Relaxed structures from a DFT study of interstitial Cu at the Ga core of the 30° Shockley partial in GaAs (F-43m)

They can include metastable forms and reference structures, such as a clean host or a free molecule. Learned potentials proposed many of the starting structures, and made any amorphous part.

The defect in the dipole's cell (As288CuGa288, charge +3), relaxed in r2SCAN:
577
Lattice="21.4436 -19.6645 0.9696 20.3312 19.6645 -0.8532 0 0 16.0337" pbc="T T T"
As 12.493 9.395 -0.353
Ga 28.72 10.23 -0.281
As 17.194 6.133 -0.178
Ga 26.445 6.957 -0.192
As 19.485 9.398 -0.164
As 26.422 9.401 -0.204
Ga 14.826 10.201 -0.235
Ga 21.799 10.213 -0.156
As 14.852 12.668 -0.218
Ga 24.111 13.483 -0.153
As 21.912 2.856 -0.053
Ga 17.26 3.683 -0.108
Ga 24.206 3.682 -0.076
As 24.147 6.131 -0.138
Ga 19.511 6.945 -0.144
As 21.802 12.666 -0.129
Ga 17.185 13.479 -0.141
As 17.246 15.941 -0.062
As 24.134 15.935 -0.084
Ga 19.583 16.778 -0.032
As 12.971 -0.456 0.145
As 19.739 -0.411 0.083
Ga 15.217 0.414 0.062
Ga 22.04 0.407 0.074
Ga 19.873 -2.861 0.19
Ga 12.99 -2.915 0.288
Ga 26.863 -2.876 0.27
As 29.286 -6.961 0.418
As 31.626 -3.648 0.429
Ga 10.729 -6.297 0.467
Ga 31.615 -6.137 0.516
As 10.758 -3.891 0.474
As 8.393 -7.004 0.596
Ga 6.099 -2.898 0.715
Ga 33.983 -2.943 0.776
As 6.136 -0.426 0.854
As 34.21 -0.451 1.014
Ga 3.899 0.444 0.958
As 41.212 -0.421 1.094
Ga 38.935 0.433 1.148
As 4.221 2.884 1.196
Ga 6.585 3.682 1.265
Ga 32.1 0.672 1.414
Ga 34.535 3.802 1.435
As 6.637 6.138 1.371
As 34.535 6.226 1.507
Ga 8.983 6.914 1.564
Ga 11.327 10.222 1.629
As 11.429 2.806 1.686
As 32.223 3.041 1.656
As 13.69 6.125 1.728
Ga 29.904 7.002 1.684
As 29.895 9.437 1.701
As 9.58 -0.62 1.762
Ga 13.745 3.669 1.805
As 27.616 6.156 1.807
Ga 16.015 6.941 1.811
As 15.999 9.399 1.784
As 22.957 9.396 1.845
Ga 18.323 10.21 1.837
Ga 25.263 10.212 1.809
As 25.26 12.66 1.833
As 18.434 2.859 1.921
As 25.372 2.86 1.937
Ga 20.741 3.677 1.936
Ga 27.645 3.712 1.858
As 20.676 6.128 1.87
Ga 22.983 6.946 1.863
As 18.337 12.669 1.864
Ga 20.658 13.487 1.885
Ga 23.026 16.776 1.949
As 20.707 15.944 1.962
As 16.284 -0.414 2.121
As 23.231 -0.418 2.087
As 30.101 -0.426 2.106
Ga 11.767 0.394 2.079
Ga 18.581 0.411 2.083
Ga 25.523 0.413 2.073
As 18.741 -16.774 2.185
Ga 21.062 -15.944 2.162
As 21.113 -13.492 2.243
As 21.051 -3.68 2.203
Ga 16.414 -2.864 2.222
Ga 23.361 -2.87 2.215
Ga 23.437 -12.679 2.258
Ga 16.519 -12.643 2.292
As 16.509 -10.201 2.325
As 23.454 -10.223 2.291
Ga 18.822 -9.392 2.286
Ga 25.779 -9.419 2.34
As 25.77 -6.959 2.32
As 18.795 -6.943 2.275
Ga 14.159 -6.15 2.349
Ga 21.108 -6.132 2.264
As 14.12 -3.699 2.307
As 28.06 -3.687 2.316
Ga 28.096 -6.155 2.397
Ga 9.556 -3.007 2.405
Ga 30.39 -2.884 2.374
As 30.447 -10.273 2.494
Ga 11.876 -9.426 2.461
As 11.863 -6.989 2.492
As 32.787 -6.961 2.554
Ga 7.231 -6.195 2.612
Ga 35.124 -6.173 2.741
As 7.249 -3.753 2.665
Ga 7.49 0.413 2.742
As 35.169 -3.693 2.808
Ga 37.521 -2.893 2.904
As 2.828 -0.424 2.967
Ga 0.55 0.428 3.02
As 37.668 -0.416 3.086
Ga 35.424 0.538 3.188
As 7.797 2.824 3.258
As 35.612 2.958 3.433
Ga 33.386 7.003 3.545
Ga 10.173 3.578 3.613
As 10.164 6.063 3.601
Ga 31.027 3.801 3.69
As 31.07 6.224 3.677
Ga 12.493 6.916 3.707
As 12.494 9.393 3.659
Ga 28.731 10.236 3.718
As 17.19 6.125 3.832
Ga 26.448 6.965 3.816
As 19.487 9.396 3.844
As 26.428 9.41 3.803
Ga 14.822 10.212 3.772
As 14.841 12.683 3.79
As 14.931 2.852 3.853
As 28.794 2.897 3.878
Ga 17.254 3.671 3.905
Ga 24.206 3.685 3.931
As 24.152 6.134 3.867
Ga 19.508 6.941 3.867
Ga 21.802 10.214 3.853
As 21.814 12.67 3.878
Ga 17.174 13.489 3.863
Ga 24.127 13.491 3.854
As 24.178 15.949 3.922
As 17.222 15.954 3.939
As 21.914 2.857 3.952
Ga 19.556 16.779 3.971
As 19.77 -0.416 4.081
As 26.679 -0.424 4.11
Ga 15.064 0.41 4.096
Ga 22.058 0.408 4.071
Ga 28.939 0.465 4.081
As 22.189 -16.779 4.159
Ga 24.522 -15.95 4.177
Ga 17.618 -15.924 4.205
As 17.582 -3.686 4.223
As 24.54 -3.688 4.242
Ga 19.883 -2.866 4.197
As 12.738 -0.435 4.2
As 17.646 -13.477 4.284
As 24.586 -13.498 4.266
Ga 19.965 -12.665 4.254
Ga 26.919 -12.693 4.335
As 19.971 -10.213 4.288
Ga 15.353 -9.402 4.344
Ga 22.291 -9.404 4.291
As 15.33 -6.958 4.338
As 22.272 -6.949 4.278
Ga 17.635 -6.136 4.281
Ga 24.592 -6.146 4.309
Ga 12.944 -2.881 4.3
Ga 26.858 -2.879 4.287
As 13.049 -10.233 4.428
As 26.948 -10.232 4.359
As 29.288 -6.955 4.429
As 31.632 -3.629 4.446
Ga 29.281 -9.432 4.472
Ga 10.671 -6.133 4.484
Ga 31.617 -6.124 4.526
As 10.639 -3.657 4.497
As 8.384 -6.986 4.601
Ga 6.168 -2.9 4.717
Ga 33.99 -2.895 4.815
As 6.41 -0.438 4.813
Ga 4.086 0.418 4.93
As 34.246 -0.417 5.135
As 41.109 -0.418 5.089
Ga 38.821 0.436 5.146
As 4.25 2.873 5.195
Ga 6.601 3.672 5.259
As 6.647 6.133 5.368
Ga 34.528 3.809 5.491
As 34.534 6.232 5.539
Ga 8.988 6.916 5.565
Ga 11.327 10.23 5.636
Ga 32.188 0.677 5.659
As 11.389 2.783 5.717
As 32.215 3.056 5.69
As 13.679 6.108 5.742
Ga 29.897 7.01 5.701
As 29.892 9.443 5.705
Ga 13.726 3.645 5.823
As 27.61 6.16 5.816
Ga 16.008 6.933 5.817
As 15.995 9.395 5.786
Ga 18.32 10.21 5.841
Ga 25.263 10.206 5.818
As 25.255 12.653 5.846
As 18.442 2.858 5.928
As 25.361 2.86 5.946
Ga 20.748 3.675 5.945
Ga 27.631 3.719 5.883
As 20.68 6.126 5.878
Ga 22.986 6.942 5.872
As 22.957 9.392 5.854
As 18.336 12.671 5.863
Ga 20.658 13.49 5.885
Ga 23.028 16.785 5.938
As 20.709 15.948 5.953
As 16.311 -0.419 6.071
As 23.204 -0.422 6.099
As 30.124 -0.416 6.121
Ga 18.603 0.41 6.061
Ga 25.485 0.412 6.084
As 18.714 -16.776 6.197
Ga 21.043 -15.945 6.169
As 21.045 -3.683 6.217
Ga 16.416 -2.869 6.216
Ga 23.354 -2.873 6.226
As 21.103 -13.493 6.251
Ga 23.428 -12.675 6.268
Ga 16.518 -12.642 6.31
As 16.507 -10.201 6.342
As 23.45 -10.22 6.3
Ga 18.82 -9.392 6.299
As 25.77 -6.957 6.33
As 18.792 -6.944 6.289
Ga 14.164 -6.154 6.343
Ga 21.104 -6.135 6.277
As 14.123 -3.705 6.285
As 28.061 -3.683 6.329
Ga 11.631 0.383 6.274
Ga 11.876 -9.431 6.433
Ga 25.777 -9.417 6.351
As 11.867 -6.995 6.431
Ga 28.096 -6.152 6.408
Ga 30.392 -2.881 6.396
As 30.449 -10.271 6.501
As 32.787 -6.954 6.564
Ga 7.226 -6.208 6.63
Ga 9.525 -3.005 6.622
As 7.226 -3.771 6.71
Ga 35.121 -6.158 6.757
As 35.163 -3.683 6.838
Ga 37.519 -2.884 6.923
As 2.846 -0.412 6.896
Ga 7.353 0.434 6.94
Ga 0.554 0.428 6.962
As 37.67 -0.416 7.144
Ga 35.399 0.477 7.243
As 9.518 -0.614 7.251
As 7.761 2.851 7.286
As 35.607 2.92 7.46
Ga 10.152 3.597 7.634
As 10.156 6.075 7.611
Ga 33.372 7.032 7.568
Ga 31.027 3.81 7.731
As 31.061 6.235 7.69
Ga 12.489 6.921 7.716
As 12.494 9.397 7.666
Ga 28.72 10.229 7.725
As 17.196 6.133 7.837
Ga 26.446 6.955 7.833
As 19.486 9.399 7.85
As 26.423 9.4 7.814
Ga 14.826 10.208 7.777
As 14.851 12.676 7.791
As 14.952 2.85 7.86
As 28.79 2.902 7.885
Ga 17.262 3.682 7.909
As 24.149 6.128 7.88
Ga 19.512 6.945 7.872
Ga 21.8 10.213 7.859
As 21.801 12.667 7.884
Ga 17.183 13.486 7.868
Ga 24.111 13.483 7.861
As 17.244 15.947 7.94
As 24.133 15.935 7.929
As 21.914 2.854 7.967
Ga 24.209 3.679 7.951
Ga 19.579 16.781 7.975
As 19.745 -0.411 8.102
As 26.651 -0.424 8.1
Ga 15.219 0.413 8.079
Ga 22.049 0.405 8.096
Ga 28.899 0.466 8.066
As 22.19 -16.78 8.154
Ga 24.526 -15.954 8.172
Ga 17.596 -15.933 8.223
As 17.569 -3.678 8.234
Ga 19.874 -2.861 8.208
As 12.972 -0.456 8.163
As 17.644 -13.484 8.298
As 24.588 -13.5 8.264
Ga 19.961 -12.669 8.266
Ga 26.924 -12.703 8.336
As 19.972 -10.217 8.298
Ga 22.29 -9.406 8.302
As 22.272 -6.952 8.287
As 15.318 -6.946 8.35
Ga 17.626 -6.129 8.292
Ga 24.59 -6.147 8.318
As 24.536 -3.691 8.25
Ga 12.99 -2.915 8.304
Ga 26.849 -2.876 8.296
As 13.03 -10.194 8.442
As 26.95 -10.238 8.365
Ga 15.344 -9.392 8.356
As 29.289 -6.955 8.438
Ga 29.282 -9.433 8.479
Ga 10.73 -6.298 8.482
Ga 31.617 -6.112 8.535
As 10.759 -3.892 8.49
As 31.64 -3.62 8.462
As 8.393 -7.004 8.607
Ga 6.098 -2.899 8.728
Ga 33.995 -2.836 8.845
As 6.134 -0.426 8.863
Ga 3.896 0.445 8.963
As 41.197 -0.417 9.086
Ga 38.911 0.428 9.135
As 34.162 -0.371 9.21
As 4.221 2.884 9.21
Ga 6.585 3.682 9.28
As 6.637 6.139 9.387
Ga 34.495 3.788 9.497
As 34.533 6.219 9.541
Ga 8.983 6.916 9.58
Ga 11.327 10.231 9.645
As 11.429 2.805 9.703
As 32.19 3.041 9.697
As 13.69 6.124 9.744
Ga 29.892 7.034 9.706
As 29.889 9.462 9.715
As 9.578 -0.62 9.777
Ga 13.745 3.668 9.821
As 27.617 6.155 9.831
Ga 16.016 6.94 9.824
As 16 9.398 9.794
Ga 18.323 10.211 9.85
Ga 25.264 10.213 9.826
As 25.259 12.661 9.848
As 18.436 2.859 9.939
Ga 27.659 3.706 9.912
As 20.677 6.128 9.887
Ga 22.985 6.946 9.882
As 22.957 9.396 9.861
As 18.338 12.67 9.874
Ga 20.658 13.489 9.898
As 25.38 2.861 9.964
Ga 20.743 3.677 9.956
As 20.707 15.945 9.971
Ga 23.026 16.777 9.961
As 16.288 -0.412 10.139
As 23.239 -0.417 10.116
As 30.04 -0.424 10.059
Ga 11.765 0.393 10.095
Ga 18.585 0.412 10.102
Ga 25.534 0.414 10.113
As 18.732 -16.779 10.198
Ga 21.052 -15.947 10.174
As 21.05 -3.68 10.222
Ga 16.415 -2.862 10.239
Ga 23.36 -2.869 10.236
Ga 32.166 0.671 10.213
As 21.11 -13.495 10.258
Ga 23.434 -12.681 10.274
Ga 16.511 -12.644 10.317
As 16.509 -10.202 10.345
As 23.452 -10.226 10.308
Ga 18.821 -9.392 10.305
As 25.767 -6.962 10.337
As 18.795 -6.943 10.293
Ga 21.108 -6.132 10.283
As 14.122 -3.696 10.324
As 28.048 -3.691 10.336
Ga 25.777 -9.421 10.357
Ga 28.09 -6.154 10.414
Ga 14.161 -6.146 10.367
Ga 9.555 -3.007 10.42
Ga 30.363 -2.857 10.384
As 30.448 -10.27 10.511
Ga 11.876 -9.418 10.481
As 11.864 -6.982 10.509
As 32.792 -6.952 10.57
Ga 7.231 -6.196 10.626
As 7.248 -3.754 10.679
Ga 35.133 -6.172 10.755
As 35.195 -3.704 10.819
Ga 7.485 0.413 10.756
Ga 37.548 -2.893 10.924
As 2.831 -0.423 10.972
Ga 0.554 0.429 11.017
As 37.777 -0.432 11.128
Ga 35.52 0.428 11.157
As 7.796 2.823 11.274
As 35.624 2.892 11.445
Ga 10.171 3.577 11.628
As 10.164 6.062 11.616
Ga 33.387 7.024 11.566
Ga 31.083 3.896 11.72
As 31.058 6.298 11.699
Ga 12.493 6.915 11.723
As 12.495 9.391 11.673
Ga 28.727 10.245 11.739
As 17.189 6.127 11.847
Ga 26.45 6.966 11.836
As 26.427 9.412 11.821
Ga 14.827 10.201 11.786
As 14.851 12.666 11.799
As 14.93 2.853 11.869
As 28.858 2.899 11.904
Ga 17.253 3.673 11.921
As 24.153 6.135 11.887
Ga 19.508 6.943 11.882
As 19.486 9.398 11.859
Ga 21.802 10.216 11.869
As 21.812 12.673 11.894
Ga 17.181 13.477 11.881
Ga 24.126 13.493 11.87
As 24.175 15.951 11.938
As 21.917 2.859 11.972
Ga 24.21 3.685 11.954
As 17.24 15.937 11.955
Ga 19.57 16.774 11.989
As 19.774 -0.413 12.101
Ga 15.063 0.41 12.111
Ga 22.064 0.41 12.096
Ga 29.003 0.443 12.102
As 22.189 -16.778 12.169
Ga 17.601 -15.937 12.22
Ga 24.521 -15.95 12.19
As 17.584 -3.682 12.241
Ga 19.885 -2.863 12.216
As 12.737 -0.433 12.217
As 26.713 -0.41 12.16
As 17.649 -13.485 12.3
As 24.587 -13.497 12.281
Ga 19.965 -12.667 12.271
As 19.973 -10.214 12.305
Ga 22.292 -9.402 12.308
As 22.274 -6.948 12.296
Ga 17.639 -6.131 12.298
Ga 24.594 -6.142 12.327
As 24.544 -3.684 12.261
Ga 12.943 -2.88 12.316
Ga 26.86 -2.867 12.309
Ga 26.921 -12.691 12.35
As 13.056 -10.215 12.448
As 26.951 -10.228 12.375
Ga 15.359 -9.391 12.361
As 15.334 -6.949 12.355
As 29.295 -6.947 12.442
Ga 29.285 -9.425 12.488
Ga 10.67 -6.128 12.501
Ga 31.622 -6.097 12.535
As 10.637 -3.653 12.514
As 31.649 -3.599 12.451
As 8.382 -6.979 12.619
Ga 6.167 -2.902 12.733
Ga 32.331 0.761 12.688
Ga 34.034 -2.903 12.824
As 6.406 -0.439 12.829
Ga 4.081 0.418 12.945
As 41.172 -0.425 13.111
As 34.428 -0.463 13.216
Ga 38.908 0.434 13.158
As 4.248 2.873 13.21
Ga 6.599 3.671 13.274
As 6.647 6.132 13.384
Ga 34.536 3.804 13.472
As 34.55 6.23 13.545
Ga 8.988 6.915 13.581
Ga 11.327 10.229 13.649
As 11.387 2.782 13.734
As 32.255 3.02 13.663
Ga 29.889 7.035 13.722
As 29.889 9.463 13.731
Ga 13.725 3.644 13.839
As 13.678 6.107 13.758
As 27.614 6.156 13.834
Ga 16.008 6.931 13.835
As 15.995 9.392 13.805
Ga 25.261 10.209 13.835
As 18.439 2.86 13.945
Ga 27.656 3.707 13.881
As 20.678 6.129 13.895
Ga 22.985 6.945 13.888
As 22.956 9.395 13.87
Ga 18.321 10.207 13.86
As 18.338 12.666 13.885
As 25.253 12.655 13.864
Ga 20.66 13.488 13.906
As 25.375 2.864 13.965
Ga 20.744 3.678 13.961
As 20.712 15.946 13.977
Ga 23.031 16.784 13.96
As 16.309 -0.417 14.087
As 23.215 -0.418 14.124
Ga 18.599 0.412 14.076
Ga 25.499 0.416 14.111
As 18.732 -16.774 14.206
Ga 21.052 -15.942 14.184
As 21.049 -3.68 14.235
Ga 16.416 -2.867 14.232
Ga 23.358 -2.869 14.244
As 30.377 -0.349 14.197
As 21.111 -13.49 14.266
Ga 23.433 -12.671 14.283
Ga 16.525 -12.636 14.319
As 23.456 -10.216 14.316
Ga 18.825 -9.388 14.315
As 18.796 -6.94 14.306
As 25.78 -6.948 14.345
Ga 21.108 -6.131 14.293
As 14.123 -3.701 14.302
As 28.084 -3.665 14.339
Ga 11.629 0.383 14.291
As 16.514 -10.195 14.357
Ga 11.876 -9.422 14.45
Ga 25.783 -9.41 14.367
As 11.866 -6.987 14.449
Ga 14.165 -6.15 14.36
Ga 28.108 -6.136 14.419
Ga 30.412 -2.825 14.397
As 30.449 -10.273 14.516
As 32.789 -6.955 14.573
Ga 9.523 -3.004 14.64
Ga 7.225 -6.207 14.651
As 7.224 -3.77 14.729
Ga 35.134 -6.193 14.768
As 35.195 -3.729 14.833
Ga 37.547 -2.907 14.941
As 2.859 -0.414 14.924
Ga 0.572 0.428 14.995
Ga 7.348 0.433 14.958
Cu 32.687 0.02 15.052
As 37.806 -0.445 15.165
Ga 35.589 0.486 15.185
As 9.516 -0.613 15.27
As 7.759 2.85 15.302
As 35.643 2.925 15.447
As 10.155 6.074 15.628
Ga 33.377 7.033 15.561
Ga 10.15 3.596 15.651
Ga 31.057 3.793 15.679
As 31.071 6.223 15.69
Ga 12.489 6.92 15.732
As 14.95 2.851 15.876
As 28.814 2.893 15.894
As 26.691 -0.423 16.118
Ga 28.957 0.45 16.065
As 22.194 -16.779 16.173
Ga 24.528 -15.954 16.191
Ga 17.625 -15.924 16.233
As 17.656 -13.477 16.309
As 24.589 -13.5 16.281
Ga 19.972 -12.663 16.281
As 19.978 -10.212 16.314
Ga 22.295 -9.402 16.318
As 22.277 -6.948 16.303
Ga 17.627 -6.128 16.308
Ga 24.596 -6.142 16.333
As 17.568 -3.677 16.251
As 24.546 -3.686 16.266
Ga 26.925 -12.704 16.352
As 26.949 -10.239 16.381
Ga 15.346 -9.391 16.368
As 15.318 -6.945 16.366
As 13.032 -10.194 16.454
Ga 29.281 -9.438 16.495
